Relaxed surfaces of ScMoO3 (R-3)

Miller indices refer to the conventional cell with roughly a = 5.3 Å, c = 14.7 Å. A slab's termination, or an adsorbate's site, needn't be the most stable one. Unless it was free, the lattice is the bulk crystal's, which may come from another functional.

A (01-12) slab with H added as an adsorbate (1 H, 8 Mo, 24 O and 8 Sc atoms, net moment 1 μB), relaxed in r2SCAN+U with the first 12 atoms held:
41
Lattice="5.3214 0 0 0 11.4943 0 0 0 21.1766" pbc="T T F"
O 0.808 3.307 6.245
O 0.808 9.054 6.244
O 1.768 0.452 6.33
O 1.768 6.199 6.331
Sc 0.115 1.403 6.647
Sc 0.115 7.151 6.647
Mo 2.548 4.325 6.732
Mo 2.548 10.072 6.732
O 3.713 2.629 7.334
O 4.242 5.563 7.317
O 3.713 8.376 7.334
O 4.242 11.31 7.317
Sc 2.683 1.08 8.15
Mo 5.292 3.852 8.09
Mo 5.307 9.596 8.101
Sc 2.694 6.85 8.167
O 0.809 1.899 8.561
O 1.859 4.775 8.599
O 0.812 7.645 8.56
O 1.88 10.538 8.603
O 3.493 6.591 10.039
O 3.44 0.983 10.068
O 4.48 3.854 10.131
O 4.474 9.593 10.111
Sc 2.619 4.753 10.453
Sc 2.614 10.394 10.53
Mo 0.002 1.89 10.577
Mo 5.283 7.638 10.591
O 1.028 5.903 11.349
O 1.534 8.906 11.336
O 1.061 0.205 11.352
O 1.615 3.165 11.371
Mo 2.756 1.42 11.938
Sc 5.278 4.299 11.967
Sc 5.178 10.08 12.047
Mo 2.652 7.263 12.085
O 3.52 11.06 12.337
O 4.497 2.455 12.44
O 4.472 8.224 12.44
O 3.538 5.263 12.555
H 3.052 4.883 13.29

A (01-12) slab with H added as an adsorbate (1 H, 8 Mo, 24 O and 8 Sc atoms, net moment 1 μB), relaxed in r2SCAN+U with the first 12 atoms held:
41
Lattice="5.3214 0 0 0 11.4943 0 0 0 21.1766" pbc="T T F"
O 0.808 3.307 6.245
O 0.808 9.054 6.244
O 1.768 0.452 6.33
O 1.768 6.199 6.331
Sc 0.115 1.403 6.647
Sc 0.115 7.151 6.647
Mo 2.548 4.325 6.732
Mo 2.548 10.072 6.732
O 3.713 2.629 7.334
O 4.242 5.563 7.317
O 3.713 8.376 7.334
O 4.242 11.31 7.317
Mo 5.312 3.857 8.096
Mo 5.306 9.598 8.086
Sc 2.688 1.083 8.153
Sc 2.689 6.836 8.166
O 0.816 1.9 8.557
O 1.871 4.776 8.63
O 0.799 7.651 8.55
O 1.879 10.534 8.603
O 3.476 6.622 9.993
O 3.449 0.971 10.072
O 4.493 9.604 10.113
O 4.535 3.845 10.173
Sc 2.765 4.718 10.521
Mo 5.251 7.686 10.542
Sc 2.613 10.371 10.523
Mo 0.035 1.883 10.568
O 1.063 0.174 11.338
O 1.603 3.167 11.348
O 1.566 8.868 11.339
Mo 2.737 1.401 11.93
O 0.841 6.094 11.88
Sc 5.207 10.089 12.053
Sc 5.151 4.185 12.169
Mo 2.723 7.228 12.277
O 3.524 11.025 12.329
O 3.536 5.227 12.396
O 4.514 2.327 12.464
H 0.289 6.613 12.523
O 4.591 8.164 12.467

A (01-12) slab with H added as an adsorbate (1 H, 8 Mo, 24 O and 8 Sc atoms, net moment 1 μB), relaxed in r2SCAN+U with the first 12 atoms held:
41
Lattice="5.3214 0 0 0 11.4943 0 0 0 21.1766" pbc="T T F"
O 0.808 3.307 6.245
O 0.808 9.054 6.244
O 1.768 0.452 6.33
O 1.768 6.199 6.331
Sc 0.115 1.403 6.647
Sc 0.115 7.151 6.647
Mo 2.548 4.325 6.732
Mo 2.548 10.072 6.732
O 3.713 2.629 7.334
O 4.242 5.563 7.317
O 3.713 8.376 7.334
O 4.242 11.31 7.317
Mo 0.003 3.849 8.086
Mo 5.297 9.608 8.095
Sc 2.689 1.075 8.167
Sc 2.676 6.838 8.159
O 0.818 7.654 8.52
O 0.817 1.9 8.566
O 1.885 4.771 8.608
O 1.874 10.539 8.607
O 3.415 1.033 10.101
O 4.624 3.863 10.144
O 3.345 6.669 10.099
O 4.438 9.709 10.087
Sc 2.807 4.562 10.437
Mo 5.284 7.552 10.493
Sc 2.558 10.371 10.55
Mo 0.033 1.907 10.609
O 1.041 0.162 11.394
O 1.606 3.179 11.365
O 1.521 8.8 11.355
Mo 2.739 1.409 11.978
Mo 2.556 7.02 12.029
Sc 5.124 10.02 11.973
Sc 5.229 4.316 12.22
O 3.494 5.199 12.29
O 4.34 8.056 12.314
O 3.505 11.027 12.351
O 4.501 2.445 12.461
O 0.935 6.073 13.056
H 0.192 6.719 13.062

A (01-12) slab with H added as an adsorbate (1 H, 8 Mo, 24 O and 8 Sc atoms, net moment 1 μB), relaxed in r2SCAN+U with the first 12 atoms held:
41
Lattice="5.3214 0 0 0 11.4943 0 0 0 21.1766" pbc="T T F"
O 0.808 3.307 6.245
O 0.808 9.054 6.244
O 1.768 0.452 6.33
O 1.768 6.199 6.331
Sc 0.115 1.403 6.647
Sc 0.115 7.151 6.647
Mo 2.548 4.325 6.732
Mo 2.548 10.072 6.732
O 3.713 2.629 7.334
O 4.242 5.563 7.317
O 3.713 8.376 7.334
O 4.242 11.31 7.317
Mo 5.287 3.85 8.105
Sc 2.686 6.864 8.134
Mo 5.309 9.593 8.106
Sc 2.687 1.077 8.161
O 0.816 1.898 8.587
O 1.845 4.77 8.592
O 0.807 7.646 8.552
O 1.892 10.535 8.612
O 3.51 6.603 9.952
O 3.474 0.995 10.101
O 4.487 9.57 10.116
O 4.5 3.819 10.171
Sc 2.657 4.867 10.432
Sc 2.614 10.316 10.542
Mo 5.316 1.851 10.613
Mo 5.28 7.592 10.584
O 1.081 0.167 11.377
O 0.984 5.876 11.384
O 1.552 8.839 11.36
O 1.777 3.237 11.714
Mo 2.808 1.323 12.007
Sc 5.104 4.355 12.085
Sc 5.196 9.99 12.067
H 2.331 3.821 12.327
Mo 2.601 7.156 12.277
O 3.525 10.968 12.343
O 4.471 8.15 12.439
O 4.538 2.381 12.469
O 3.392 5.142 12.457

A (01-12) slab with H added as an adsorbate (1 H, 8 Mo, 24 O and 8 Sc atoms, net moment 1 μB), relaxed in r2SCAN+U with the first 12 atoms held:
41
Lattice="5.3214 0 0 0 11.4943 0 0 0 21.1766" pbc="T T F"
O 0.808 3.307 6.245
O 0.808 9.054 6.244
O 1.768 0.452 6.33
O 1.768 6.199 6.331
Sc 0.115 1.403 6.647
Sc 0.115 7.151 6.647
Mo 2.548 4.325 6.732
Mo 2.548 10.072 6.732
O 3.713 2.629 7.334
O 4.242 5.563 7.317
O 3.713 8.376 7.334
O 4.242 11.31 7.317
Sc 2.683 1.08 8.149
Mo 5.289 3.853 8.09
Mo 5.307 9.594 8.101
Sc 2.697 6.855 8.166
O 0.809 1.899 8.565
O 1.853 4.775 8.604
O 0.811 7.645 8.563
O 1.883 10.534 8.606
O 3.526 6.572 9.998
O 3.449 0.979 10.068
O 4.483 3.857 10.138
O 4.479 9.582 10.116
Sc 2.628 4.786 10.446
Sc 2.62 10.385 10.53
Mo 0.007 1.889 10.581
Mo 5.287 7.627 10.592
O 1.064 0.2 11.349
O 1.554 8.886 11.342
O 1.623 3.174 11.381
O 1.048 5.915 11.413
Mo 2.756 1.417 11.931
Sc 5.278 4.295 11.966
Sc 5.185 10.072 12.049
Mo 2.624 7.271 12.24
O 3.529 11.057 12.334
O 4.493 2.456 12.444
O 4.488 8.214 12.447
O 3.532 5.257 12.608
H 3.031 4.715 13.226

A (01-12) slab with H added as an adsorbate (1 H, 8 Mo, 24 O and 8 Sc atoms, net moment 1 μB), relaxed in r2SCAN+U with the first 12 atoms held:
41
Lattice="5.3214 0 0 0 11.4943 0 0 0 21.1766" pbc="T T F"
O 0.808 3.307 6.245
O 0.808 9.054 6.244
O 1.768 0.452 6.33
O 1.768 6.199 6.331
Sc 0.115 1.403 6.647
Sc 0.115 7.151 6.647
Mo 2.548 4.325 6.732
Mo 2.548 10.072 6.732
O 3.713 2.629 7.334
O 4.242 5.563 7.317
O 3.713 8.376 7.334
O 4.242 11.31 7.317
Mo 5.3 3.848 8.094
Sc 2.685 6.839 8.149
Mo 5.305 9.605 8.097
Sc 2.7 1.082 8.173
O 0.797 1.904 8.58
O 1.877 4.775 8.607
O 0.816 7.646 8.55
O 1.873 10.531 8.608
O 3.516 0.908 9.989
O 3.448 6.691 10.062
O 4.495 9.593 10.132
O 4.485 3.828 10.152
Mo 5.31 1.863 10.549
Sc 2.627 4.638 10.518
Sc 2.656 10.49 10.527
Mo 0.014 7.667 10.561
O 1.077 5.95 11.33
O 1.616 8.88 11.328
O 1.019 0.184 11.375
O 1.546 3.144 11.376
Mo 2.778 7.187 11.92
Sc 5.243 4.441 11.974
Sc 5.184 10.073 12.048
Mo 2.587 1.399 12.192
O 3.543 5.281 12.331
O 4.521 8.158 12.432
O 3.544 11.033 12.393
O 4.53 2.401 12.585
H 5.046 1.888 13.22

A (01-12) slab (8 Mo, 24 O and 8 Sc atoms), relaxed in r2SCAN+U with the first 12 atoms held:
40
Lattice="5.3214 0 0 0 11.4943 0 0 0 21.1766" pbc="T T F"
O 0.808 3.307 6.245
O 0.808 9.054 6.244
O 1.768 0.452 6.33
O 1.768 6.199 6.331
Sc 0.115 1.403 6.647
Sc 0.115 7.151 6.647
Mo 2.548 4.325 6.732
Mo 2.548 10.072 6.732
O 3.713 2.629 7.334
O 4.242 5.563 7.317
O 3.713 8.376 7.334
O 4.242 11.31 7.317
Mo 5.306 3.852 8.095
Mo 5.307 9.599 8.095
Sc 2.683 1.088 8.151
Sc 2.683 6.833 8.151
O 0.813 1.899 8.555
O 1.881 4.782 8.605
O 0.813 7.646 8.555
O 1.881 10.53 8.605
O 3.427 0.969 10.072
O 4.499 3.848 10.12
O 3.431 6.712 10.071
O 4.499 9.598 10.12
Sc 2.629 4.66 10.524
Sc 2.627 10.408 10.525
Mo 0.005 1.895 10.579
Mo 0.005 7.643 10.579
O 1.599 3.119 11.34
O 1.599 8.866 11.341
O 1.068 0.184 11.358
O 1.068 5.931 11.357
Mo 2.763 1.422 11.946
Mo 2.763 7.169 11.943
Sc 5.196 4.344 12.028
Sc 5.195 10.091 12.029
O 3.543 5.296 12.344
O 3.542 11.042 12.346
O 4.503 2.44 12.43
O 4.503 8.187 12.43
